Relaxed structures from a DFT study of a Si dangling bond (backed by two Si and one Ge, a model of the Pb1 centre) near the interface of SiO2 on Si0.5Ge0.5(001) strained to Si

They can include metastable forms and reference structures, such as a clean host or a free molecule. Learned potentials proposed many of the starting structures, and made any amorphous part.

A reaction's end (Ge44H6O69Si89, charge +1, net moment 1 μB), relaxed in r2SCAN:
208
Lattice="10.8886 0 0 0 10.8886 0 0.5626 0.159 30.5215" pbc="T T T"
O 2.857 8.158 0.136
O 8.372 2.667 0.249
Si 4.388 4.139 0.627
Si 1.684 7.082 0.578
Si 3.93 9.319 0.619
Si 1.31 1.237 0.703
Si 9.13 9.099 0.738
Si 7.278 1.539 0.755
Si 9.441 3.783 0.83
Si 7.491 7.347 0.751
Si 2.79 5.392 1.86
Ge 5.613 8.228 1.935
Ge 5.715 2.795 2.042
Si 8.303 5.495 1.986
Ge 0.131 8.23 1.954
Si 2.807 10.879 1.996
Si 8.273 10.819 2.11
Ge 0.099 2.635 2.168
Ge 4.196 6.764 3.295
Ge 4.211 1.389 3.352
Si 1.524 4.085 3.388
Ge 9.703 6.793 3.417
Si 1.481 9.553 3.419
Ge 9.613 1.266 3.549
Si 7.012 4.159 3.464
Si 6.87 9.554 3.475
Si 2.868 8.177 4.731
Si 2.88 2.768 4.779
Si 8.314 2.765 4.846
Ge 0.16 5.399 4.84
Ge 5.546 5.435 4.82
Si 8.298 8.194 4.782
Ge 0.137 10.81 4.918
Ge 5.522 10.899 4.861
Ge 1.539 1.387 6.212
Ge 6.952 1.397 6.237
Si 4.185 4.087 6.227
Si 9.653 4.074 6.246
Ge 1.558 6.819 6.202
Ge 6.963 6.828 6.209
Si 4.144 9.514 6.208
Si 9.601 9.489 6.26
Ge 5.574 2.776 7.647
Si 2.858 5.426 7.63
Si 8.286 5.413 7.607
Ge 0.14 8.175 7.627
Ge 5.568 8.219 7.62
Si 2.829 10.86 7.615
Si 8.278 10.868 7.632
Ge 0.152 2.753 7.65
Ge 4.17 1.362 9.007
Ge 9.62 1.362 9.044
Si 1.54 4.084 9.044
Si 6.97 4.102 9.048
Ge 4.191 6.819 9.044
Ge 9.639 6.773 9.014
Si 1.497 9.538 9.031
Si 6.937 9.553 9.043
Si 2.877 2.749 10.441
Ge 11.023 5.392 10.435
Si 2.846 8.226 10.435
Si 8.293 8.174 10.382
Ge 5.54 10.896 10.44
Si 8.287 2.757 10.457
Ge 5.578 5.42 10.457
Ge 11.018 10.869 10.453
Ge 1.536 6.787 11.82
Ge 6.979 6.83 11.847
Si 9.574 9.522 11.785
Ge 1.553 1.362 11.854
Ge 6.889 1.417 11.867
Si 4.2 4.08 11.866
Si 9.665 4.061 11.854
Si 4.155 9.583 11.852
Si 8.289 5.363 13.237
Ge 10.996 8.192 13.156
Ge 5.564 8.254 13.197
Si 8.196 10.824 13.166
Ge 11.047 2.725 13.261
Si 2.901 5.441 13.251
Si 2.86 10.898 13.332
Ge 5.531 2.797 13.376
Ge 9.6 1.24 14.505
Ge 9.419 6.996 14.533
Si 1.604 4.056 14.626
Ge 4.271 6.847 14.631
Si 1.466 9.457 14.588
Si 6.998 4.133 14.746
Si 6.862 9.585 14.66
Ge 4.146 1.412 14.853
H 10.339 6.365 15.825
Si 10.936 10.738 15.878
Si 8.347 2.642 15.967
Si 2.81 8.152 15.982
Ge 5.828 5.706 16.115
Si 8.185 8.297 16.1
Ge 5.589 10.901 16.201
Si 3.001 3.015 16.259
Ge 0.419 5.168 16.338
O 1.039 0.947 16.585
Si 7.316 1.137 17.444
Si 9.954 3.564 17.358
Si 4.287 4.588 17.39
Si 3.979 9.585 17.384
Si 9.458 9.744 17.379
Si 1.938 6.587 17.499
O 2.208 2.739 17.728
Si 0.751 2.006 17.784
Ge 6.955 7.146 17.799
O 8.431 10.914 17.924
O 3.19 5.666 18.001
H 3.046 10.524 18.072
O 5.11 3.945 18.632
O 10.017 8.916 18.678
O 6.849 1.958 18.768
O 1.177 7.227 18.776
Si 5.355 8.541 18.914
O 0.369 1.127 19.078
Si 6.405 3.376 19.408
O 7.669 4.414 19.387
O 9.663 6.375 19.46
Si 10.674 7.659 19.477
Si 8.085 5.978 19.659
O 5.96 9.844 19.726
O 4.772 7.522 20.059
Si 10.979 1.215 20.672
O 5.928 3.129 20.912
O 9.387 1.177 21.021
O 11.046 8.138 20.967
O 0.745 2.601 21.145
O 7.782 6.279 21.232
Si 5.677 10.416 21.229
O 4.703 0.812 21.273
O 0.751 10.764 21.308
O 3.327 3.002 21.495
Si 4.594 7.676 21.672
Si 4.775 2.361 21.75
O 7.084 10.891 21.831
O 1.633 4.973 21.902
Si 10.964 9.431 21.944
O 3.071 7.279 22.03
Si 8.63 0.261 22.142
Si 1.845 3.354 22.056
O 4.964 9.212 22.055
O 9.387 9.719 22.188
O 5.571 6.681 22.475
Si 7.06 6.101 22.689
Si 2.366 6.069 22.844
O 7.026 4.549 23.162
O 5.252 2.529 23.288
O 0.821 9.134 23.33
O 1.586 2.806 23.548
O 8.75 0.993 23.564
O 3.518 5.241 23.622
O 7.767 6.968 23.856
O 1.372 6.664 23.961
Si 6.24 3.504 24.134
H 2.018 3.214 24.307
Si 0.7 8.03 24.503
O 10.057 7.714 24.809
Si 8.11 1.209 25.026
O 7.233 2.569 24.993
O 5.371 4.372 25.187
Si 3.944 5.116 25.168
Si 8.605 7.206 25.223
O 7.205 10.798 25.421
O 2.769 4.193 25.81
O 4.046 6.572 25.847
O 1.401 8.581 25.828
O 9.345 1.417 26.045
O 8.708 5.796 26.03
O 7.969 8.36 26.174
O 5.451 8.825 26.198
Si 6.895 9.549 26.418
H 2.836 10.596 26.374
O 0.783 2.676 26.658
Si 4.568 7.664 26.926
Si 2.174 9.43 26.966
Si 2.058 3.556 27.115
Si 10.184 2.227 27.157
O 9.386 3.602 27.498
Si 8.986 5.178 27.503
O 3.292 8.41 27.59
O 3.146 2.614 27.844
O 5.306 4.165 27.927
O 6.927 10.168 27.922
O 5.453 6.845 28.018
O 1.648 4.772 28.088
O 1.119 9.946 28.084
O 5.412 1.461 28.248
O 10.207 6.033 28.178
O 10.385 1.19 28.393
O 7.631 5.34 28.365
Si 4.594 2.827 28.522
Si 6.044 5.454 28.605
Si 6.175 0.233 28.991
Si 0.6 5.535 29.045
Si 11.035 10.758 29.088
O 9.911 9.743 29.684
O 1.415 6.731 29.771
H 7.749 7.278 29.843
O 5.104 10.221 29.815
O 7.261 0.91 29.972
O 4.44 3.124 30.111
O 10.92 4.479 30.119
H 2.431 2.286 30.208
O 5.755 5.392 30.209
O 0.948 0.312 30.418

A reaction's end (Ge44H6O69Si89, charge +1, net moment 1 μB), relaxed in HSE06:
208
Lattice="10.8886 0 0 0 10.8886 0 0.5626 0.159 30.5215" pbc="T T T"
O 2.869 8.154 0.156
O 8.376 2.668 0.275
Si 4.404 4.155 0.616
Si 1.699 7.076 0.585
Si 3.942 9.313 0.628
Si 1.322 1.214 0.694
Si 9.145 9.102 0.738
Si 7.285 1.536 0.76
Si 9.45 3.779 0.845
Si 7.511 7.34 0.767
Si 2.815 5.398 1.876
Ge 5.629 8.219 1.946
Ge 5.713 2.792 2.043
Si 8.314 5.489 2.01
Ge 0.139 8.224 1.963
Si 2.808 10.861 2.009
Si 8.286 10.814 2.119
Ge 0.123 2.623 2.167
Ge 4.212 6.764 3.308
Ge 4.215 1.382 3.353
Si 1.544 4.078 3.385
Ge 9.717 6.788 3.429
Si 1.491 9.54 3.427
Ge 9.629 1.263 3.549
Si 7.017 4.149 3.465
Si 6.885 9.547 3.478
Si 2.89 2.761 4.794
Ge 0.181 5.388 4.85
Ge 5.561 5.431 4.837
Si 2.88 8.169 4.753
Si 8.309 8.189 4.8
Si 8.322 2.76 4.857
Ge 0.148 10.8 4.933
Ge 5.534 10.895 4.868
Ge 1.551 1.376 6.221
Ge 6.965 1.386 6.242
Si 4.196 4.082 6.231
Si 9.667 4.064 6.249
Ge 1.573 6.806 6.213
Ge 6.978 6.819 6.222
Si 4.159 9.51 6.214
Si 9.611 9.482 6.271
Si 8.308 5.403 7.625
Ge 0.152 8.163 7.645
Ge 5.576 8.21 7.639
Si 2.845 10.848 7.636
Ge 0.158 2.738 7.67
Ge 5.587 2.77 7.66
Si 2.875 5.416 7.653
Si 8.291 10.862 7.653
Ge 4.183 1.358 9.014
Ge 9.651 6.765 9.032
Si 1.513 9.524 9.043
Ge 9.634 1.348 9.067
Si 1.55 4.076 9.051
Si 6.988 4.092 9.055
Ge 4.205 6.808 9.062
Si 6.949 9.545 9.051
Si 8.299 8.167 10.402
Si 2.888 2.743 10.455
Si 8.303 2.754 10.482
Ge 5.609 5.417 10.478
Ge 11.039 5.383 10.461
Si 2.852 8.208 10.462
Ge 11.028 10.84 10.482
Ge 5.555 10.892 10.456
Si 9.596 9.479 11.816
Ge 1.564 1.353 11.855
Ge 6.912 1.404 11.882
Si 4.223 4.071 11.865
Si 9.662 4.067 11.882
Ge 1.542 6.778 11.854
Ge 7.008 6.814 11.873
Si 4.166 9.574 11.855
Ge 10.956 8.118 13.22
Ge 5.58 8.245 13.205
Si 8.22 10.799 13.177
Ge 11.067 2.725 13.267
Si 2.916 5.41 13.261
Si 8.343 5.414 13.293
Si 2.866 10.887 13.332
Ge 5.556 2.795 13.384
Ge 9.603 1.246 14.501
Si 1.593 4.072 14.647
Ge 4.267 6.849 14.63
Si 1.462 9.445 14.561
Si 7.018 4.152 14.744
Si 6.912 9.539 14.671
Ge 4.168 1.393 14.83
Ge 9.637 6.78 14.766
Si 10.933 10.721 15.864
Si 8.373 2.658 15.959
Si 2.803 8.167 15.973
Ge 11.132 5.382 16.083
Ge 5.821 5.717 16.127
Si 8.252 8.233 16.084
Si 3.014 2.995 16.222
Ge 5.617 10.882 16.183
O 1.071 0.885 16.577
Si 10.077 3.608 17.233
Si 7.318 1.167 17.419
Si 4.232 4.598 17.357
Si 1.83 6.575 17.393
Si 3.98 9.597 17.367
Si 9.433 9.748 17.363
Si 0.797 2.002 17.72
O 2.288 2.654 17.701
Ge 6.945 7.181 17.79
O 3.07 5.632 17.897
O 8.414 10.929 17.895
H 3.061 10.555 18.038
O 5.026 3.968 18.624
H 9.638 4.016 18.577
O 6.816 2.016 18.712
O 1.106 7.201 18.702
O 9.996 8.944 18.671
Si 5.338 8.557 18.908
O 11.209 1.219 19.046
Si 6.329 3.404 19.386
O 7.551 4.476 19.417
Si 10.641 7.667 19.442
O 9.602 6.413 19.472
Si 8.026 6.02 19.667
O 5.932 9.856 19.732
O 4.767 7.531 20.054
Si 10.936 1.25 20.637
O 5.853 3.107 20.88
O 11.059 8.155 20.92
O 9.35 1.194 21.006
O 0.687 2.62 21.162
O 7.758 6.318 21.247
Si 5.651 10.415 21.234
O 0.717 10.79 21.244
O 4.659 0.794 21.292
O 3.269 2.976 21.522
Si 4.724 2.346 21.743
Si 4.582 7.678 21.663
O 7.057 10.898 21.833
O 1.608 4.977 21.91
Si 10.949 9.451 21.88
O 3.06 7.275 22.012
Si 8.609 0.259 22.115
Si 1.794 3.358 22.068
O 4.95 9.208 22.061
O 9.369 9.722 22.126
O 5.551 6.693 22.487
Si 7.039 6.114 22.692
Si 2.343 6.082 22.833
O 6.996 4.558 23.15
O 5.227 2.528 23.27
O 0.795 9.168 23.277
O 8.745 0.957 23.555
O 1.522 2.83 23.564
O 3.485 5.257 23.626
O 1.351 6.703 23.936
O 7.75 6.96 23.873
Si 6.216 3.501 24.107
H 1.968 3.236 24.311
Si 0.684 8.075 24.456
O 10.045 7.764 24.786
Si 8.104 1.212 25.004
O 7.221 2.564 24.951
O 5.344 4.351 25.172
Si 3.932 5.118 25.158
Si 8.609 7.227 25.215
O 7.203 10.811 25.438
O 2.754 4.213 25.818
O 4.064 6.568 25.841
O 1.394 8.639 25.773
O 9.335 1.448 26.024
O 8.754 5.826 26.032
O 7.965 8.37 26.174
O 5.451 8.831 26.213
Si 6.893 9.557 26.421
H 2.845 10.622 26.383
O 0.786 2.673 26.669
Si 4.561 7.665 26.917
Si 2.166 9.445 26.935
Si 10.178 2.234 27.141
Si 2.057 3.559 27.115
O 9.395 3.617 27.495
Si 9.002 5.194 27.497
O 3.27 8.407 27.556
O 3.157 2.627 27.839
O 5.331 4.163 27.93
O 6.92 10.173 27.929
O 5.431 6.846 28.025
O 1.644 4.757 28.106
O 1.106 9.944 28.059
O 10.214 6.034 28.203
O 5.41 1.468 28.279
O 7.636 5.368 28.341
O 10.367 1.181 28.369
Si 4.6 2.84 28.522
Si 6.052 5.464 28.593
Si 6.179 0.236 29
Si 0.606 5.529 29.059
Si 11.031 10.758 29.063
O 9.921 9.743 29.689
O 1.434 6.711 29.789
O 5.118 10.226 29.838
H 7.779 7.253 29.862
O 7.268 0.906 29.984
O 4.426 3.159 30.105
O 10.922 4.487 30.143
H 2.489 2.254 30.223
O 5.779 5.396 30.202
O 0.952 0.32 30.387

A reaction's end (Ge44H6O69Si89, charge +1, net moment 1 μB), relaxed in HSE06:
208
Lattice="10.8886 0 0 0 10.8886 0 0.5626 0.159 30.5215" pbc="T T T"
O 2.874 8.151 0.157
O 8.376 2.668 0.274
Si 4.406 4.147 0.631
Si 1.703 7.076 0.596
Si 3.942 9.312 0.64
Si 1.326 1.222 0.708
Si 7.286 1.537 0.77
Si 7.513 7.345 0.775
Si 9.148 9.101 0.753
Si 9.447 3.78 0.851
Si 2.814 5.395 1.876
Si 8.314 5.492 2.009
Ge 0.144 8.224 1.968
Ge 5.631 8.224 1.951
Si 2.809 10.863 2.013
Ge 5.719 2.791 2.052
Si 8.283 10.816 2.12
Ge 0.118 2.628 2.172
Ge 4.211 6.765 3.311
Ge 4.214 1.384 3.361
Si 1.542 4.082 3.393
Ge 9.715 6.791 3.433
Si 1.491 9.545 3.437
Si 7.019 4.158 3.473
Si 6.884 9.552 3.487
Ge 9.626 1.265 3.555
Si 2.881 8.174 4.742
Si 2.891 2.766 4.789
Si 8.326 2.768 4.847
Ge 0.177 5.393 4.848
Ge 5.558 5.433 4.831
Si 8.31 8.194 4.793
Ge 0.145 10.808 4.927
Ge 5.531 10.897 4.869
Ge 1.548 1.384 6.22
Ge 6.967 1.399 6.236
Si 4.194 4.087 6.234
Ge 1.573 6.815 6.209
Ge 6.975 6.825 6.218
Si 4.152 9.511 6.217
Si 9.663 4.069 6.252
Si 9.61 9.488 6.27
Ge 5.589 2.777 7.645
Si 2.872 5.426 7.637
Si 8.3 5.409 7.612
Ge 0.153 8.173 7.629
Ge 5.577 8.216 7.626
Si 2.835 10.853 7.621
Si 8.29 10.874 7.632
Ge 0.16 2.749 7.659
Ge 4.18 1.364 8.996
Si 1.55 4.089 9.045
Ge 9.649 6.773 9.015
Si 1.508 9.53 9.042
Si 6.947 9.563 9.034
Ge 9.633 1.356 9.057
Si 6.982 4.1 9.051
Ge 4.202 6.815 9.056
Si 2.892 2.752 10.427
Ge 11.039 5.399 10.438
Si 2.853 8.218 10.447
Si 8.302 8.191 10.362
Ge 5.544 10.897 10.431
Si 8.302 2.763 10.46
Ge 5.598 5.42 10.465
Ge 11.02 10.848 10.469
Ge 1.575 1.36 11.833
Ge 1.536 6.796 11.844
Ge 7.004 6.848 11.826
Si 9.584 9.489 11.805
Si 4.164 9.586 11.849
Ge 6.898 1.414 11.856
Si 4.207 4.074 11.861
Si 9.665 4.08 11.854
Ge 11.08 2.741 13.226
Si 2.895 5.414 13.248
Si 8.358 5.468 13.222
Ge 5.573 8.248 13.182
Ge 10.96 8.15 13.206
Si 8.185 10.801 13.15
Si 2.868 10.898 13.324
Ge 5.55 2.794 13.366
Ge 9.629 1.22 14.436
Si 1.579 4.066 14.649
Si 7.003 4.231 14.647
Ge 4.261 6.847 14.607
Si 1.458 9.47 14.57
Ge 9.647 6.795 14.738
Si 6.915 9.517 14.666
Ge 4.151 1.416 14.846
Si 8.536 2.854 15.748
Si 2.773 8.131 15.948
Si 10.926 10.748 15.873
Ge 11.114 5.395 16.085
Ge 5.818 5.725 16.105
Si 8.257 8.211 16.075
Si 2.976 3.002 16.241
Ge 5.512 10.774 16.16
H 7.483 1.955 16.505
O 0.991 0.97 16.596
Si 10.019 3.689 17.287
Si 4.252 4.581 17.337
Si 9.453 9.706 17.349
Si 1.845 6.549 17.4
Si 3.914 9.516 17.396
Si 7.097 0.87 17.649
O 2.223 2.719 17.724
Si 0.737 2.061 17.767
Ge 6.961 7.153 17.79
O 3.103 5.626 17.899
O 8.419 10.888 17.919
H 3.014 10.497 18.064
O 5.088 3.93 18.575
O 1.139 7.178 18.719
O 10.018 8.906 18.655
O 6.823 1.945 18.8
Si 5.35 8.531 18.905
O 11.181 1.234 19.07
Si 6.36 3.393 19.397
O 7.636 4.405 19.372
Si 10.665 7.639 19.445
O 9.636 6.373 19.466
Si 8.062 5.969 19.655
O 5.931 9.878 19.689
O 4.813 7.519 20.07
Si 10.939 1.256 20.667
O 5.858 3.164 20.89
O 11.062 8.147 20.92
O 9.355 1.205 21.037
O 4.69 0.827 21.249
O 0.705 2.623 21.181
O 7.762 6.251 21.229
Si 5.658 10.431 21.208
O 0.72 10.784 21.246
O 3.282 2.989 21.527
Si 4.739 2.369 21.747
Si 4.608 7.682 21.677
O 7.071 10.892 21.799
O 1.621 4.986 21.927
Si 10.952 9.443 21.884
O 3.088 7.273 22.016
O 4.95 9.23 22.031
Si 8.614 0.252 22.131
Si 1.809 3.368 22.088
O 9.372 9.714 22.12
O 5.593 6.724 22.506
Si 7.069 6.102 22.698
Si 2.366 6.088 22.849
O 6.999 4.554 23.169
O 5.248 2.519 23.27
O 0.8 9.165 23.276
O 8.733 0.936 23.573
O 1.545 2.831 23.579
O 3.508 5.259 23.634
O 1.376 6.717 23.947
O 7.814 6.952 23.851
Si 6.223 3.493 24.128
H 1.966 3.244 24.338
Si 0.707 8.088 24.474
O 10.073 7.77 24.819
Si 8.104 1.199 25.029
O 7.227 2.555 24.965
O 5.341 4.335 25.186
Si 3.934 5.112 25.176
Si 8.633 7.222 25.224
O 7.198 10.804 25.453
O 2.746 4.208 25.817
O 1.434 8.673 25.766
O 4.068 6.559 25.855
O 9.345 1.438 26.031
O 8.762 5.819 26.032
O 7.964 8.363 26.164
O 5.452 8.82 26.223
Si 6.892 9.547 26.438
H 2.881 10.633 26.436
O 0.791 2.669 26.677
Si 4.565 7.656 26.938
Si 2.185 9.455 26.962
Si 2.061 3.555 27.128
Si 10.184 2.229 27.155
O 9.396 3.611 27.493
Si 9.009 5.19 27.504
O 3.273 8.396 27.573
O 3.169 2.626 27.837
O 5.342 4.157 27.935
O 6.923 10.162 27.942
O 5.438 6.837 28.036
O 1.651 4.756 28.112
O 1.105 9.941 28.067
O 10.226 6.031 28.196
O 5.415 1.459 28.276
O 7.644 5.367 28.342
O 10.37 1.175 28.377
Si 4.61 2.834 28.531
Si 6.061 5.454 28.609
Si 6.18 0.231 29.014
Si 0.611 5.528 29.069
Si 11.035 10.756 29.08
O 9.926 9.743 29.7
O 1.436 6.712 29.795
O 5.116 10.223 29.843
H 7.779 7.265 29.869
O 7.269 0.909 29.988
O 4.436 3.151 30.11
O 10.917 4.483 30.141
H 2.488 2.265 30.235
O 5.787 5.385 30.212
O 0.964 0.325 30.392
